Relaxed structures: In0.5625Ga0.4375As/Al0.6875Ga0.3125As0.375Sb0.625 on InP(001)

Each layer is strained to the substrate's lattice, and an alloy is one quasirandom cell.

A superlattice of the two layers (Al18As33Ga17In13Sb15), relaxed in r2SCAN:
96
Lattice="8.3226 0 0 0 8.3226 0 0 0 35.823" pbc="T T T"
Ga 4.181 4.097 0.663
In 8.302 4.17 0.707
In 4.18 0.046 0.801
In 8.298 8.308 0.887
As 2.184 4.217 2.128
As 6.139 4.137 2.207
As 6.214 0.017 2.45
As 2.101 8.239 2.376
In 2.091 2.147 3.746
Ga 6.219 2.151 3.717
Ga 2.119 6.154 3.659
Ga 6.202 6.168 3.666
As 8.319 6.121 5.004
As 4.162 6.134 5.066
As 4.273 2.184 5.197
As 8.203 2.188 5.166
Ga 4.196 4.202 6.579
Ga 8.281 4.206 6.557
In 4.197 8.281 6.582
In 8.277 8.269 6.568
As 2.076 4.173 7.873
As 6.241 4.272 7.994
As 2.083 0.007 8.088
As 6.229 8.217 8.207
In 6.225 2.149 9.568
In 2.104 2.162 9.56
In 2.102 6.179 9.558
Ga 6.229 6.176 9.559
As 8.217 6.197 10.975
As 0.005 2.116 11.101
As 4.274 6.115 11.063
As 4.164 2.218 11.191
In 4.202 8.287 12.548
In 8.276 8.277 12.549
Ga 4.209 4.213 12.644
In 8.288 4.202 12.652
As 2.181 4.288 14.065
As 2.078 8.2 14.055
As 6.239 -0.001 14.184
As 6.152 4.171 14.191
In 2.099 2.066 15.48
Ga 6.218 2.063 15.545
Ga 2.095 6.265 15.539
Ga 6.229 6.268 15.556
As 0.003 6.269 16.933
As 4.159 6.287 16.939
As 4.24 2.044 16.997
As 8.239 2.055 16.959
Al 4.18 4.178 18.232
Al 8.304 4.157 18.237
Al 8.306 0.011 18.382
Ga 4.176 8.313 18.398
As 2.083 0.026 19.774
As 6.239 0.01 19.807
Sb 2.086 4.141 19.795
Sb 6.237 4.165 19.837
Al 2.081 6.358 21.225
Al 2.161 1.97 21.309
Al 6.161 1.971 21.316
Al 6.239 6.365 21.273
Sb 0.002 2.04 22.846
As 4.159 2.042 22.77
Sb 4.146 6.261 22.844
Sb 0.012 6.279 22.85
Al 4.16 0.127 24.305
Al 4.159 4.017 24.279
Al 0.001 4.159 24.415
Ga 0.003 8.32 24.462
Sb 2.123 0.032 25.956
Sb 6.201 0.043 25.95
Sb 2.122 4.122 25.972
Sb 6.199 4.12 25.966
Ga 2.19 6.26 27.496
Ga 6.133 6.265 27.484
Ga 2.081 2.053 27.591
Al 6.246 2.059 27.62
As 0.008 2.022 28.984
As 4.156 2.049 28.962
As 4.164 6.278 28.964
Sb 8.322 6.274 28.975
Al 4.156 4.158 30.25
Ga 4.158 0.014 30.407
Al 0.008 4.031 30.367
Al 0.008 0.109 30.551
As 2.142 0.057 31.887
As 6.187 0.066 31.871
Sb 2.125 4.133 31.898
Sb 6.201 4.119 31.88
Al 2.113 6.365 33.305
Al 6.216 6.362 33.261
Al 2.237 1.988 33.445
Al 6.093 1.985 33.444
Sb 0.003 2.005 34.844
Sb 8.306 6.316 34.813
Sb 4.186 6.204 34.912
As 4.165 2.107 34.99
